Relaxed surfaces of Ca12Si12AsAl3Ga8N36 (P1)

Miller indices refer to the conventional cell with roughly a = 11.2 Å, b = 11.2 Å, c = 10.2 Å, alpha = 117.4°, beta = 62.5°, gamma = 128.0°. A slab's termination, or an adsorbate's site, needn't be the most stable one. Unless it was free, the lattice is the bulk crystal's, which may come from another functional.

A (010) slab (6 Al, 2 As, 24 Ca, 16 Ga, 72 N and 24 Si atoms), relaxed in r2SCAN with the first 56 atoms held:
144
Lattice="10.1833 0 0 -5.0015 9.9365 0 0 0 30.9253" pbc="T T F"
N -0.514 7.597 11.761
N 4.592 7.65 11.767
N -0.637 1.83 11.91
N 4.444 1.86 11.917
N 1.903 1.842 13.226
N 6.999 1.844 13.194
Si 5.276 1.543 13.431
N -2.985 7.629 13.366
N 2.068 7.622 13.416
Si 0.159 1.522 13.455
Ga 0.182 8.026 13.501
Ga 5.311 8.037 13.487
Ca 5.167 4.889 13.593
Ca 0.073 4.805 13.809
N 7.631 4.898 13.954
N 0.001 9.891 14.038
N 5.094 9.855 14.032
N 2.552 4.87 14.058
Ca 2.61 9.751 14.33
Ca -2.524 9.744 14.394
N 4.719 2.781 14.54
Ga 2.761 3.023 14.545
Ga 7.847 3.061 14.462
Si -2.362 6.516 14.534
N -0.462 2.644 14.609
Si 2.717 6.505 14.567
N 4.44 6.87 14.799
N -0.66 6.88 14.851
N -3.171 6.814 16.075
N 1.874 6.818 16.088
N 7.128 2.676 16.233
N 2.129 2.569 16.321
Si 5.296 6.522 16.287
Ga 0.208 2.964 16.381
As 5.253 3.027 16.366
Si 0.155 6.497 16.383
Ca 0.074 9.618 16.452
Ca 5.049 9.697 16.47
N 5.116 4.863 16.796
N -2.804 9.684 16.778
N 2.509 9.803 16.778
N -0.018 4.839 16.885
Ca 2.545 4.76 17.204
Ca 7.692 4.796 17.202
Si 7.7 1.464 17.408
Al -2.368 7.973 17.366
Ga 2.737 7.968 17.4
Si 2.581 1.296 17.462
N 4.622 7.558 17.472
N -0.507 7.589 17.552
N -0.763 1.814 17.655
N 4.152 1.055 18.002
N 6.855 1.714 18.927
N 1.736 1.803 18.953
N 2.048 7.483 19.124
N -2.962 7.557 19.095
N 1.869 1.815 7.587
As 0.278 7.996 7.641
N 7.046 1.849 7.665
N -2.976 7.62 7.678
N 2.012 7.632 7.784
Ca 0.098 4.767 7.935
Ca 5.194 4.784 7.966
Ga 5.519 8.069 8.133
Si 0.382 1.491 8.187
Si 5.54 1.475 8.163
N 2.482 4.876 8.409
Ca -2.264 9.743 8.396
N 7.619 4.85 8.523
N 0.117 9.798 8.464
N 5.076 9.846 8.466
Ca 2.73 9.703 8.579
Ga 2.687 3.042 8.794
Al 7.831 3.055 8.821
Si -2.378 6.506 8.83
N -0.503 2.703 8.947
N 4.589 2.67 8.873
Si 2.673 6.484 8.881
N -0.595 6.847 9.061
N 4.427 6.828 9.081
N 1.898 6.815 10.437
N -3.202 6.909 10.401
N 2.009 2.654 10.593
N 7.201 2.702 10.564
Si 5.271 6.521 10.646
Al 0.186 3.061 10.704
Ga 5.318 3.076 10.678
Si 0.192 6.48 10.652
Ca 0.09 9.703 10.876
Ca 5.222 9.74 10.899
N -2.478 9.817 11.143
N 2.56 9.859 11.09
N -0.009 4.847 11.179
N 5.051 4.902 11.18
Ca 7.715 4.847 11.449
Ca 2.566 4.775 11.523
Si 2.702 1.513 11.677
Si 7.806 1.53 11.662
Al -2.331 8.03 11.654
Ga 2.732 8.035 11.669
Si 0.053 1.424 19.213
Ga 5.325 7.936 19.229
Si 5.159 1.226 19.338
Al 0.217 7.897 19.306
Ca 0.018 4.634 19.411
Ca 5.106 4.612 19.449
N 7.554 4.769 19.605
N 2.527 4.716 19.669
N 5.049 9.748 19.784
Ca -2.359 9.719 19.935
N 0.188 9.598 20.091
Ca 2.608 9.613 20.075
Al 2.675 2.93 20.166
Ga 7.741 2.948 20.185
Si 2.742 6.34 20.216
Si -2.351 6.371 20.2
N 4.482 2.475 20.327
N -0.59 2.552 20.327
N 4.455 6.698 20.448
N -0.632 6.671 20.456
N -3.161 6.642 21.772
N 1.932 6.642 21.8
N 2.011 2.578 21.922
N 7.087 2.558 22.02
Si 0.158 6.362 22.047
Si 5.262 6.366 22.023
Ga 0.118 2.939 22.107
Ga 5.187 2.917 22.12
N 4.998 4.753 22.438
N -2.545 9.73 22.399
Ca 5.317 9.662 22.388
N -0.087 4.753 22.498
N 2.571 9.71 22.524
Ca 0.243 9.656 22.567
Si 2.905 1.381 22.698
Ga -2.117 7.938 22.702
Si 8.019 1.368 22.772
Ga 2.992 7.907 22.77
Ca 2.639 4.615 22.986
Ca 7.735 4.648 23.005
N 4.724 7.535 23.149
N -0.417 7.516 23.172
N -0.672 1.725 23.332
N 4.345 1.758 23.374

A (100) slab (6 Al, 2 As, 24 Ca, 16 Ga, 72 N and 24 Si atoms), relaxed in r2SCAN with the first 56 atoms held:
144
Lattice="10.1833 0 0 -5.007 9.9713 0 0 0 30.9234" pbc="T T F"
Ca 5.043 1.579 11.725
N 1.992 5.46 11.837
N 7.374 1.308 11.871
N 7.08 5.432 11.852
N 2.503 1.369 11.974
N 4.714 4.654 13.249
N -0.288 4.784 13.331
N 0.019 8.752 13.449
Ga -2.246 4.903 13.542
Ga 2.84 4.995 13.532
Ca -2.436 8.325 13.545
N 5.348 8.417 13.473
N 9.328 0.927 13.621
Si 7.758 1.514 13.552
Ca 2.794 8.51 13.577
Si 2.693 1.646 13.668
N 4.413 1.613 14.095
N 7.305 3.145 14.061
N 2.121 3.276 14.107
Ga 5.384 3.296 14.431
Si -4.85 9.856 14.449
Si 5.231 0.093 14.548
As 0.246 3.341 14.477
N 1.848 0.469 14.661
Ca 5.249 6.448 14.695
Ca 0.16 6.676 14.657
N 6.912 0.492 14.751
N 2.624 6.371 14.849
N -2.455 6.267 14.879
N 4.663 9.637 16.045
N -0.415 9.659 16.093
N 5.159 3.824 16.3
N 0.109 3.912 16.275
Al 2.837 9.957 16.342
Ca 2.685 3.529 16.425
Ca 7.721 3.509 16.395
Ga -2.285 9.956 16.351
Si -2.29 6.668 16.544
Si 2.814 6.702 16.537
N -2.939 8.228 16.913
N 2.192 8.275 16.894
N 4.516 6.616 17.011
N -0.567 6.655 16.976
Ga 0.305 8.38 17.306
Ga 5.359 8.362 17.304
Ca 0.085 1.598 17.365
Ca 5.18 1.604 17.374
Si 0.289 5.199 17.439
Si 5.332 5.104 17.466
N 7.697 1.34 17.633
N 2.54 1.424 17.645
N 2.005 5.531 17.581
N 7.05 5.521 17.591
N -0.385 4.712 18.935
N 4.67 4.659 19.003
N 0.087 8.842 19.147
N 4.749 4.718 7.547
N -0.414 4.702 7.599
Ca 2.656 8.374 7.64
Ca -2.448 8.383 7.685
N 0.036 8.646 7.76
N 5.142 8.658 7.787
Al -2.093 4.768 8.107
Ga 3.027 4.809 8.088
N 7.232 3.161 8.444
N 4.477 1.534 8.451
Si 2.825 1.663 8.463
Si 7.925 1.658 8.471
N 2.124 3.163 8.479
N -0.609 1.537 8.558
Ga 5.311 3.333 8.668
Ga 0.208 3.355 8.703
Ca 0.135 6.573 8.788
Ca 5.227 6.585 8.801
Si 0.24 9.923 8.814
Si -4.872 9.903 8.886
N 7.034 0.328 8.976
N 1.913 0.36 9.006
N -2.541 6.261 9.08
N 2.545 6.363 9.081
N -0.345 9.643 10.439
N 4.693 9.562 10.502
N 5.118 3.718 10.615
N 0.024 3.733 10.681
Ga -2.228 9.817 10.746
Al 2.827 9.845 10.724
Si -2.294 6.604 10.773
Si 2.816 6.645 10.79
Ca 7.64 3.404 10.873
Ca 2.6 3.467 10.852
N 4.539 6.549 11.17
N -0.572 6.56 11.197
N -2.958 8.133 11.208
N 2.212 8.186 11.266
Ca 0.069 1.545 11.633
Al 5.387 8.202 11.615
Ga 0.311 8.284 11.608
Si 0.262 5.096 11.688
Si 5.329 5.061 11.674
N 5.16 8.892 19.143
Ga -2.281 4.964 19.245
Al 2.839 5.008 19.239
Ca -2.406 8.592 19.244
Ca 2.684 8.568 19.245
Si 7.846 1.717 19.332
Si 2.765 1.757 19.34
N 4.503 1.694 19.73
N -0.606 1.68 19.762
N 2.17 3.336 19.762
N 7.175 3.262 19.76
Ca 0.09 6.689 20.03
Ca 5.242 6.744 20.035
Al 5.336 3.342 20.146
Ga 0.284 3.357 20.143
Si 5.321 0.219 20.24
Si 0.246 0.214 20.251
N 1.948 0.595 20.354
N 7.037 0.555 20.359
N 2.662 6.443 20.385
N -2.416 6.475 20.394
N 4.821 9.726 21.845
N -0.345 9.809 21.831
N 5.079 3.78 22.01
N -0.013 3.788 22.087
Si -2.308 6.718 22.099
Si 2.838 6.728 22.08
Ga 7.867 0.138 22.192
Ga 2.727 0.154 22.173
Ca 2.656 3.404 22.186
Ca 7.784 3.397 22.154
N 4.613 6.687 22.411
N -3.001 8.284 22.363
N -0.55 6.675 22.513
N 2.24 8.293 22.471
Si 5.54 5.267 22.608
Ga 0.43 8.304 22.576
Si 0.445 5.285 22.666
N 2.027 5.538 23.007
N 7.107 5.507 23.022
As 5.482 8.43 23.034
N 2.495 1.518 23.391
N 7.622 1.529 23.371
Ca 5.202 1.631 23.416
Ca 0.082 1.612 23.495

A (1-10) slab (6 Al, 2 As, 24 Ca, 16 Ga, 72 N and 24 Si atoms), relaxed in r2SCAN with the first 63 atoms held:
144
Lattice="9.8329 0 0 0.0056 10.1833 0 0 0 31.1745" pbc="T T F"
Ca 1.551 7.747 11.75
Si 4.951 2.811 11.826
N 1.441 5.347 11.794
Si 4.977 7.89 11.8
Ca 1.483 2.793 11.926
N 5.406 4.513 11.987
N 5.359 9.613 12.004
N 1.251 0.019 12.073
N 4.522 7.242 13.338
N 4.48 2.189 13.369
N 8.46 2.368 13.483
Si 1.574 5.332 13.528
Ca 8.197 0.037 13.645
Ca 8.146 5.246 13.585
Ga 4.794 5.356 13.648
N 8.522 7.68 13.587
Ga 4.784 0.302 13.665
Si 1.554 0.224 13.758
N 0.337 4.321 14.021
N 3.067 4.661 14.13
N 1.468 7.023 14.14
N 1.532 1.904 14.205
N 3.101 9.767 14.172
Si 9.818 2.751 14.496
Al 3.166 2.835 14.555
Ga 3.177 7.896 14.559
Ca 6.414 2.649 14.706
Ca 6.365 7.782 14.744
Si 0.022 7.87 14.668
N 0.411 9.589 14.852
N 6.152 0.084 14.98
N 6.177 5.174 15.01
N 9.449 2.298 16.165
N 9.427 7.297 16.301
N 3.614 2.688 16.372
Ca 3.256 0.171 16.473
Ga 9.694 0.377 16.48
Ca 3.254 5.26 16.463
As 9.714 5.422 16.541
N 3.585 7.714 16.451
Si 6.437 0.33 16.661
Si 6.43 5.447 16.691
N 6.396 2.075 17.053
N 6.372 7.17 17.069
N 7.999 9.891 17.071
N 8.003 4.889 17.225
Ga 8.126 2.931 17.433
Si 4.888 2.885 17.532
Ga 8.074 8.017 17.507
Ca 1.461 2.714 17.64
Si 4.885 7.984 17.573
N 5.265 4.616 17.711
Ca 1.48 7.861 17.672
N 5.248 9.718 17.688
N 1.221 0.151 17.866
N 1.159 5.285 17.93
N 4.471 2.215 19.068
N 4.485 7.388 19.147
Ca 8.358 0.243 19.346
Al 4.813 0.383 19.34
N 8.608 2.722 19.281
Ga 4.773 5.493 19.41
N 8.534 7.801 19.356
N 4.648 7.31 7.59
Ca 8.156 0.098 7.696
As 4.807 0.402 7.676
N 4.538 2.132 7.685
Ca 8.17 5.214 7.71
N 8.454 7.71 7.834
N 8.431 2.572 7.869
Ga 4.708 5.602 8.126
Si 1.608 0.377 8.469
N 1.457 2.022 8.495
N 3.07 4.697 8.472
Si 1.6 5.453 8.489
N 1.487 7.106 8.483
N 3.123 9.864 8.452
Ga 3.279 7.935 8.695
Ga 3.225 2.804 8.822
Ca 6.398 2.651 8.947
Si 9.721 2.793 8.904
Ca 6.425 7.832 8.932
Si 9.743 7.882 8.878
N 0.269 4.581 9.021
N 0.324 9.651 9.035
N 6.113 0.076 9.211
N 6.193 5.079 9.204
N 9.467 7.255 10.489
N 9.472 2.249 10.552
N 3.617 2.659 10.738
Al 9.713 5.422 10.739
N 3.69 7.774 10.657
Ga 9.674 0.357 10.81
Ca 3.505 5.239 10.822
Ca 3.411 0.131 10.855
Si 6.469 0.284 10.905
Si 6.556 5.325 10.892
N 6.427 1.998 11.319
N 8.097 4.677 11.317
N 6.443 7.036 11.321
N 8.008 9.807 11.318
Al 8.116 2.804 11.696
Ga 8.144 7.919 11.675
Si 1.587 0.328 19.548
Ca 8.319 5.338 19.509
Si 1.545 5.466 19.627
N 3.155 9.867 19.932
N 1.504 2.055 19.954
N 3.091 4.798 19.969
N 1.52 7.189 19.995
Ca 6.439 2.77 20.165
Ga 3.174 2.916 20.325
Ca 6.43 7.879 20.251
Al 3.175 8.039 20.34
N 6.224 0.26 20.533
Si 0.063 2.92 20.454
Si 0.043 8.028 20.483
N 0.413 4.63 20.635
N 6.234 5.311 20.633
N 0.423 9.726 20.583
N 9.503 2.289 22.039
N 9.458 7.406 22.067
N 3.549 7.734 22.194
Ca 3.133 0.285 22.321
Si 6.451 0.384 22.251
N 3.511 2.665 22.274
Si 6.446 5.481 22.349
Ga 9.782 0.353 22.411
Ca 3.158 5.336 22.368
Ga 9.804 5.478 22.465
N 6.375 2.134 22.65
N 6.402 7.241 22.728
N 7.977 9.913 22.686
Ga 8.009 3.069 22.785
N 7.998 4.88 22.771
Si 5.003 8.215 22.835
Al 8.004 8.153 22.813
Si 5.003 3.117 22.853
N 5.225 9.799 23.158
N 5.238 4.685 23.253
N 1.319 0.113 23.626
Ca 1.427 2.788 23.684
N 1.343 5.241 23.665
Ca 1.463 7.888 23.662
